Relaxed structures: amorphous B49Si35C16 at 2.218 g/cm³

A learned potential made each cell by melting and quenching, and DFT then relaxed it at 0 K.

A cell of the glass, at a fixed density (B48C16Si34), relaxed in r2SCAN+rVV10:
98
Lattice="10.7642 0 0 0 10.7642 0 0 0 10.7642" pbc="T T T"
B 10.679 6.644 0.04
Si 0.194 0.388 0.223
C 4.426 1.814 0.159
Si 7.144 4.157 0.224
Si 1.389 8.111 0.165
B 8.574 8.856 0.177
B 6.755 8.909 0.327
Si 4.727 3.757 0.435
Si 6.465 0.292 0.533
C 1.714 1.482 0.62
Si 0.484 2.948 0.698
Si 8.171 2.047 1.014
B 7.613 6.064 0.958
B 4.664 0.949 1.484
B 9.481 9.27 1.666
C 10.507 10.412 1.874
Si 10.211 6.643 1.995
Si 6.24 8.163 2.144
B 2.058 1.043 2.15
B 8.004 6.659 2.537
C 3.678 0.802 2.638
C 0.484 3.303 2.58
Si 4.527 4.684 2.714
B 1.066 10.543 2.728
B 9.113 8.087 2.779
Si 2.17 8.152 2.777
C 8.491 2.001 3.007
B 1.666 4.253 3.078
Si 4.357 7.105 3.149
Si 9.36 0.32 3.212
B 3.005 2.089 3.226
B 0.996 1.984 3.333
C 3.102 3.644 3.439
Si 1.132 6.176 3.646
Si 9.834 3.316 3.848
B 7.384 2.573 3.947
C 1.717 9.712 3.943
B 8.007 7.64 3.963
Si 6.511 4.463 4.07
B 8.894 9.169 4.119
B 7.891 5.964 4.187
Si 6.655 9.269 4.222
Si 3.377 10.644 4.261
C 0.19 2.149 4.834
B 9.117 5.007 4.838
C 9.851 10.172 4.832
B 3.082 3.27 5.017
B 5.187 7.738 4.953
B 0.705 9.972 5.141
C 2.958 1.556 5.28
B 7 7.296 5.293
B 4.814 9.585 5.331
Si 6.4 1.719 5.526
B 1.504 2.639 5.615
B 4.369 2.201 5.846
B 6.409 10.46 5.875
Si 10.149 0.83 6.12
Si 1.438 6.024 6.123
Si 5.652 4.858 6.274
B 2.26 4.109 6.384
B 1.975 1.219 6.545
B 3.999 3.81 6.464
B 5.74 6.923 6.455
B 4.473 8.256 6.523
C 1.008 10.717 6.601
Si 9.973 5.379 6.722
B 7.304 7.662 6.947
B 5.266 9.789 7.026
B 7.07 9.446 7.142
B 6.719 3.317 7.208
B 1.54 2.79 7.395
Si 2.66 7.861 7.445
B 7.579 2.031 7.612
B 4.418 2.541 7.616
B 5.869 8.237 7.712
C 8.918 1.219 7.874
B 3.059 3.605 7.986
B 2.822 1.8 8.092
Si 8.547 6.679 8.195
Si 4.586 0.473 8.252
Si 10.639 3.73 8.296
Si 1.606 9.967 8.312
Si 8.507 10.18 8.321
B 5.919 2.208 8.439
Si 7.926 4.302 8.634
C 2.862 0.522 9.054
B 9.535 2.113 9.079
B 9.763 9.133 9.502
Si 3.12 4.785 9.688
Si 3.326 7.172 9.671
Si 5.575 8.046 9.701
C 0.485 9.632 9.844
B 5.646 1.457 9.855
B 9.324 7.486 9.991
Si 0.759 4.886 10.183
B 2.95 1.304 10.451
C 9.743 1.846 10.632
B 7.669 7.371 10.616

A cell of the glass, at a fixed density (B50C16Si36), relaxed in r2SCAN+rVV10:
102
Lattice="10.9292 0 0 0 10.9292 0 0 0 10.9292" pbc="T T T"
B 1.519 5.045 0.079
Si 5.597 0.052 0.32
C 4.861 5.677 0.339
Si 9.425 7.377 0.251
C 0.411 7.566 0.252
B 1.258 8.926 0.453
B 8.69 2.011 0.577
B 3.206 7.83 0.579
Si 8.879 9.639 0.585
B 10.493 2.344 0.681
Si 10.786 0.119 0.784
B 1.47 6.587 0.983
B 4.1 2.846 1.058
C 5.68 3.068 1.273
Si 0.667 3.872 1.529
B 5.323 1.578 1.65
C 1.099 10 1.661
B 9.6 1.484 1.834
Si 6.915 9.776 1.833
B 2.683 7.023 2.08
Si 2.737 10.74 2.068
B 3.556 1.612 2.231
Si 4.505 5.854 2.184
Si 9.17 6.997 2.601
B 5.633 3.901 2.677
B 3.711 8.11 3.003
B 0.543 9.554 3.091
C 4.953 1.264 3.176
Si 2.014 2.736 3.207
Si 10.418 5.075 3.167
B 8.886 1.645 3.325
C 4.973 7.227 3.408
C 3.449 9.63 3.355
B 10.183 8.5 3.514
B 6.381 7.794 3.557
C 6.471 9.416 3.574
Si 3.799 4.131 3.706
C 7.606 6.802 3.727
Si 7.048 4.957 3.818
B 2.295 7.305 3.873
B 5.482 2.468 3.978
Si 4.952 10.523 3.985
Si 8.929 3.571 4.121
B 2.103 9.484 4.218
Si 10.035 10.436 4.235
B 0.916 8.199 4.251
C 8.591 0.6 4.429
Si 0.855 6.117 4.778
Si 3.99 6.797 5.016
B 9.26 8.676 4.992
Si 7.634 9.879 4.96
B 1.029 10.578 4.952
B 8.256 7.204 5.16
Si 1.128 1.653 5.421
C 4.043 4.934 5.381
C 5.896 2.562 5.512
B 10.676 7.835 5.57
Si 5.812 4.465 5.757
B 8.694 1.268 5.883
C 5.027 10.911 5.862
B 4.797 1.529 6.046
B 8.934 3.027 6.042
B 7.285 2.266 6.327
C 8.259 6.519 6.49
Si 10.608 9.729 6.451
B 10.235 1.95 6.594
B 4.747 9.617 6.568
B 6.47 10.362 6.605
B 3.224 4.33 6.663
B 4.319 8.015 6.711
Si 2.995 2.216 6.803
Si 1.402 4.931 6.785
Si 9.966 6.45 6.966
B 7.553 0.679 7.154
B 9.429 0.464 7.281
B 7.98 3.548 7.413
Si 7.198 5.394 7.472
B 9.749 3.411 7.649
B 10.785 4.858 8.026
B 7.128 2.138 8.078
B 10.02 1.763 8.39
Si 4.176 4.583 8.469
Si 4.269 6.973 8.474
Si 5.601 9.326 8.48
B 8.403 1.013 8.647
B 8.559 2.802 8.882
Si 3.013 1.586 9.169
Si 5.528 2.769 9.222
B 0.674 5.275 9.416
B 5.881 7.802 9.724
Si 7.35 6.404 9.767
B 2.827 7.498 9.827
Si 3.743 10.327 9.846
Si 0.468 1.618 9.914
B 1.378 6.628 10.206
Si 7.786 0.385 10.412
B 7.918 2.993 10.481
C 2.577 8.977 10.523
B 4.587 7.133 10.683
Si 3.426 4.388 10.792
B 6.208 5.024 10.778
C 6.447 3.488 10.918

A cell of the glass, at a fixed density (B48C16Si34), relaxed in r2SCAN+rVV10:
98
Lattice="10.7642 0 0 0 10.7642 0 0 0 10.7642" pbc="T T T"
C 10.212 0.636 0.134
B 3.755 9.493 0.071
B 1.686 3.373 0.171
Si 3.347 6.465 0.239
B 0.369 8.145 0.423
Si 5.682 10.272 0.443
B 8.787 6.247 0.632
B 9.113 4.535 0.745
C 9.992 7.132 0.794
C 2.757 10.464 0.909
Si 5.158 5.064 0.956
B 8.403 3.008 1.117
Si 4.234 1.156 1.22
B 10.291 5.683 1.325
Si 6.936 6.533 1.333
Si 9.932 1.481 1.792
C 1.181 8.431 1.754
Si 6.763 8.797 2.025
B 8.619 9.681 1.974
B 7.91 1.773 2.097
B 2.351 9.438 2.065
Si 1.458 3.691 2.203
Si 1.935 6.732 2.189
C 0.61 5.366 2.403
Si 10.085 8.355 2.397
C 8.511 0.412 2.634
B 4.687 4.569 2.869
C 0.271 2.371 2.995
B 7.75 3.234 3.107
Si 7.635 5.329 3.21
Si 4.494 2.422 3.346
B 3.15 3.913 3.261
B 6.191 3.743 3.693
B 0.061 5.74 3.895
C 2.74 6.899 3.908
Si 3.335 8.774 3.921
B 3.693 5.521 4.11
Si 9.516 3.029 4.159
B 10.294 7.422 4.16
Si 5.746 8.92 4.249
B 5.569 5.268 4.278
Si 8.606 0.33 4.506
B 0.523 1.789 4.451
B 9.117 5.957 4.469
B 1.267 6.82 4.72
B 10.109 4.64 5.114
C 9.911 1.428 5.183
Si 2.513 3.815 5.158
B 4.817 1.705 5.378
C 1.745 2.108 5.405
B 0.991 5.176 5.379
Si 6.258 6.914 5.452
B 9.176 8.203 5.498
C 2.673 9.703 5.452
B 6.941 10.141 5.488
B 5.865 4.076 5.554
B 0.296 8.08 5.611
B 4.308 4.953 5.706
C 8.463 9.611 5.726
Si 3.048 0.779 5.755
B 8.236 6.808 5.845
B 6.422 0.91 5.938
B 1.178 9.545 5.89
B 8.921 5.311 6.206
B 5.982 2.458 6.403
B 4.451 3.319 6.383
B 0.919 6.6 6.446
B 10.604 5.205 6.704
B 10.027 1.225 6.757
Si 7.382 3.985 6.884
B 0.48 10.712 6.879
B 2.961 9.615 7.045
Si 1.16 1.938 7.216
Si 4.784 6.176 7.324
Si 9.827 7.21 7.308
B 7.223 1.924 7.351
Si 9.32 10.162 7.376
B 2.265 0.204 7.811
B 8.752 1.329 7.889
Si 2.045 6.662 8.04
Si 0.654 4.126 8.119
Si 3.894 8.203 8.218
Si 4.674 3.947 8.429
B 9.922 9.02 9.01
C 1.995 1.004 9.088
B 7.504 1.182 9.056
B 1.853 8.089 9.439
Si 2.646 4.683 9.513
Si 9.364 1.94 9.796
C 0.589 8.931 9.794
B 2.033 2.135 9.982
C 3.328 8.184 10.077
Si 10.554 3.871 10.206
C 7.188 0.291 10.29
Si 5.488 2.97 10.535
Si 1.15 10.659 10.454
Si 8.799 10.032 10.68
B 7.333 1.957 10.763

A cell of the glass, at a fixed density (B50C16Si36), relaxed in r2SCAN+rVV10:
102
Lattice="10.9292 0 0 0 10.9292 0 0 0 10.9292" pbc="T T T"
Si 0.134 1.991 0.009
Si 2.033 4.741 0.116
B 1.751 0.794 0.183
B 7.973 2.404 0.186
B 3.702 6.843 0.206
B 1.235 7.883 0.379
B 5.971 8.636 0.424
B 9.304 1.381 0.628
B 4.698 5.425 0.56
C 3.726 4.115 0.717
Si 6.317 1.264 0.928
B 6.981 7.247 1
B 4.35 8.247 1.081
B 4.34 1.624 1.176
B 2.946 0.445 1.32
B 1.506 1.55 1.69
B 5.983 6.002 1.746
C 4.4 6.625 1.802
Si 8.696 7.913 1.811
B 9.075 0.316 1.855
B 8.152 1.841 1.86
Si 2.964 9.387 1.877
B 3.773 3.402 2.137
B 5.666 7.762 2.109
C 1.513 8.21 2.061
B 7.453 0.267 2.371
B 3.101 1.816 2.391
B 8.512 9.78 2.687
B 1.744 2.693 2.858
B 1.065 7.113 3.17
Si 6.272 4.687 3.264
Si 8.064 3.143 3.386
C 4.444 4.032 3.436
Si 10.342 10.837 3.362
Si 9.922 6.888 3.511
Si 3.716 5.842 3.557
Si 1.108 9.227 3.64
B 7.117 10.214 3.755
Si 5.637 8.851 3.907
C 1.894 5.964 4.04
Si 1.059 4.166 4.154
Si 9.678 4.673 4.234
Si 3.234 1.454 4.425
Si 3.373 10.024 4.426
B 8.718 9.926 4.524
B 4.582 2.969 4.606
B 7.696 0.526 4.736
B 9.466 0.59 5.021
B 8.515 1.938 5.162
B 7.003 2.222 5.176
C 4.023 6.784 5.185
B 2.443 6.813 5.361
Si 9.44 8.216 5.447
Si 6.331 4.865 5.62
C 5.726 2.991 5.663
B 5.13 7.889 5.748
Si 1.491 2.338 5.754
Si 8.563 5.042 6.365
B 4.97 6.216 6.37
B 6.552 7.148 6.429
B 0.343 8.505 6.424
Si 10.787 0.688 6.544
C 1.724 7.564 6.626
B 8.19 7.205 6.843
Si 4.213 9.398 6.861
B 2.102 9.116 6.952
C 0.707 9.881 7.166
Si 5.771 2.434 7.487
B 9.321 6.286 7.829
C 1.951 6.629 7.937
Si 2.011 2.684 8
Si 7.86 3.45 8.046
Si 0.287 5.573 8.051
Si 3.99 5.831 8.157
Si 9.797 2.134 8.297
Si 5.234 0.2 8.356
Si 4.051 3.534 8.64
B 0.343 3.618 8.773
Si 8.317 7.732 9.028
B 2.22 0.99 9.114
Si 0.363 9.802 9.093
C 3.618 0.26 9.334
Si 3.387 9.323 9.35
B 1.881 7.239 9.378
B 9.616 6.119 9.591
C 9.528 9.186 9.616
C 1.668 8.706 9.843
C 0.896 0.516 9.876
B 8.928 1.186 9.89
B 10.384 4.687 9.904
B 4.962 6.362 9.931
B 8.675 10.455 9.969
B 6.477 7.385 10.194
Si 7.853 4.285 10.262
B 4.71 8.071 10.295
Si 6.655 10.381 10.397
C 0.543 3.778 10.528
B 3.852 2.929 10.599
B 3.466 1.16 10.666
C 2.162 6.535 10.802
B 6.449 5.751 10.924
Si 10.102 7.787 10.913

A cell of the glass, at a fixed density (B48C16Si34), relaxed in r2SCAN+rVV10:
98
Lattice="10.7642 0 0 0 10.7642 0 0 0 10.7642" pbc="T T T"
Si 10.309 8.204 0.068
B 2.323 9.069 0.066
B 4.115 8.917 0.275
C 0.52 1.122 0.365
B 7.552 9.267 0.386
B 5.511 5.839 0.462
Si 7.513 5.067 0.578
B 4.372 7.129 0.583
Si 2.993 4.615 0.823
B 3.843 1.105 0.964
Si 9.965 10.578 1.114
B 4.651 10.381 1.287
B 6.534 10.627 1.356
B 0.784 2.195 1.503
B 7.56 1.327 1.598
B 3.916 2.765 1.567
B 1.48 9.365 1.634
B 4.825 4.582 1.708
C 0.008 8.908 1.814
B 2.122 3.169 1.996
B 7.21 9.133 2.059
C 8.975 0.742 2.389
Si 3.693 6.496 2.487
B 5.652 9.625 2.507
Si 2.944 10.444 2.614
Si 1.454 5.325 2.657
Si 8.392 5.996 2.656
Si 10.138 2.16 2.915
B 5.011 3.35 2.969
Si 6.843 2.426 3.183
B 3.325 2.534 3.219
Si 9.644 8.165 3.245
C 8.045 9.12 3.441
B 8.133 10.684 3.441
B 4.842 5.111 3.501
Si 8.739 3.907 3.558
B 2.229 3.771 3.804
B 6.607 8.414 3.754
Si 3.645 8.508 3.835
C 3 1.05 3.902
C 5.311 9.351 4.008
Si 6.484 6.323 4.081
B 2.981 5.328 4.301
C 7.186 0.916 4.434
B 3.942 3.819 4.381
Si 0.778 2.837 4.873
C 10.502 8.09 4.953
C 2.4 8.065 5.126
B 1.066 8.937 5.149
Si 5.617 0.016 5.151
B 2.099 0.81 5.18
B 3.906 1.315 5.267
Si 10.029 4.649 5.415
B 2.185 6.562 5.369
B 8.038 1.129 5.587
B 0.002 6.605 5.621
C 1.212 10.37 5.831
B 4.198 3.036 5.918
Si 6.71 5.749 6.475
Si 9.552 8.627 6.526
Si 2.586 2.142 6.707
C 8.841 1.134 6.815
B 2.476 7.83 6.829
Si 10.477 0.207 6.886
B 1.151 6.417 6.916
B 1.888 9.544 7.136
Si 6.497 9.75 7.119
Si 5.22 4.084 7.355
Si 8.7 4.738 7.353
B 8.456 10.249 7.444
B 10.343 7.136 7.505
C 1.211 5.089 7.791
Si 6.122 7.558 7.917
B 1.048 8.187 7.948
B 8.435 2.141 8.04
B 2.55 4.781 8.173
Si 3.853 7.093 8.189
Si 2.937 0.405 8.301
C 9.67 6.042 8.434
Si 5.335 0.476 8.514
B 10.654 4.78 8.459
Si 6.509 2.52 8.612
B 4.032 5.091 8.639
C 10.748 0.072 8.74
B 1.198 9.825 8.735
B 9.704 3.442 8.782
B 9.275 10.169 9.027
C 9.263 2.195 9.462
B 1.257 8.291 9.723
B 10.458 1.235 9.777
Si 8.923 6.467 10.064
B 3.239 7.746 10.114
B 3.797 5.887 10.171
Si 6.741 7.457 10.271
Si 5.73 9.941 10.32
C 8.98 9.691 10.472
Si 2.239 0.497 10.634
Si 7.738 2.639 10.706

A cell of the glass, at a fixed density (B50C16Si36), relaxed in r2SCAN+rVV10:
102
Lattice="10.9292 0 0 0 10.9292 0 0 0 10.9292" pbc="T T T"
B 2.379 2.231 0.025
Si 8.884 8.915 0.435
B 7.664 10.567 0.411
B 9.654 3.023 0.493
C 3.363 8.292 0.503
Si 9.251 0.938 0.576
Si 7.674 3.238 0.64
Si 5.272 8.085 0.71
B 5.304 6.048 0.794
B 6.916 1.121 1.135
Si 3.251 5.601 1.298
C 10.55 6.203 1.325
B 1.644 2.521 1.585
B 0.005 3.269 1.692
Si 5.088 0.003 1.818
B 10.771 4.861 1.757
Si 6.849 5.153 1.807
B 3.244 7.579 1.917
Si 10.386 7.877 2.047
Si 0.978 9.646 2.04
B 7.291 9.775 2.003
C 5.8 9.175 2.173
Si 10.365 0.373 2.573
Si 3.225 3.783 2.706
B 0.483 2.049 2.815
Si 6.591 1.585 3.102
Si 5.515 3.735 3.137
B 2.186 2.201 3.329
B 8.224 10.175 3.305
B 10.445 3.44 3.401
C 3.602 7.973 3.392
B 5.116 8.572 3.496
Si 3.706 0.761 3.711
Si 8.287 5.895 3.798
Si 2.542 9.576 3.852
Si 10.086 7.538 4.335
B 9.311 10.857 4.299
B 0.802 2.674 4.396
B 9.122 4.088 4.421
B 7.526 0.316 4.462
Si 3.125 6.656 4.747
B 0.012 4.118 4.934
C 5.796 8.605 4.947
Si 5.018 5.143 4.997
Si 0.828 6.002 5.073
B 6.658 9.864 5.196
Si 6.711 6.839 5.283
B 8.183 3.073 5.488
Si 10.547 9.72 5.498
B 8.451 1.22 5.554
C 1.687 9.727 5.582
B 0.035 2.498 5.947
Si 5.037 1.158 5.98
B 7.043 0.238 6.172
Si 6.181 3.462 6.222
B 9.694 3.873 6.178
B 4.811 8.359 6.236
C 3.426 7.616 6.336
B 9.298 2.244 6.544
B 2.075 8.478 6.518
B 2.245 10.884 6.563
C 0.616 6.332 6.924
C 3.677 0.388 7.168
Si 0.618 0.917 7.243
B 8.817 0.689 7.271
C 10.047 10.504 7.259
Si 8.001 6.781 7.417
Si 9.992 5.413 7.493
C 5.289 8.952 7.575
B 3.09 6.862 7.725
B 1.099 7.698 7.678
Si 6.945 9.889 7.764
C 1.728 6.107 7.905
B 4.589 10.278 7.882
B 9.763 9.288 8.219
Si 6.592 4.881 8.262
C 8.285 8.589 8.3
B 8.71 1.801 8.615
B 3.999 0.784 8.744
B 5.156 8.123 8.881
C 4.013 7.076 8.986
B 1.325 5.214 9.135
B 5.605 0.129 9.19
C 10.636 4.904 9.243
Si 7.072 2.832 9.295
Si 0.936 1.58 9.504
B 5.339 1.778 9.539
Si 0.335 8.522 9.494
Si 4.831 5.463 9.743
B 7.685 8.422 9.782
B 9.96 1.928 9.86
B 10.111 3.666 9.939
C 6.151 8.489 10.039
B 2.61 0.575 10.098
Si 2.857 4.062 10.054
B 6.507 10.058 10.167
B 3.917 1.64 10.325
B 3.157 7.235 10.284
Si 0.068 6.365 10.478
B 2.074 5.937 10.592
B 5.619 0.668 10.904
Si 2.078 9.665 10.892
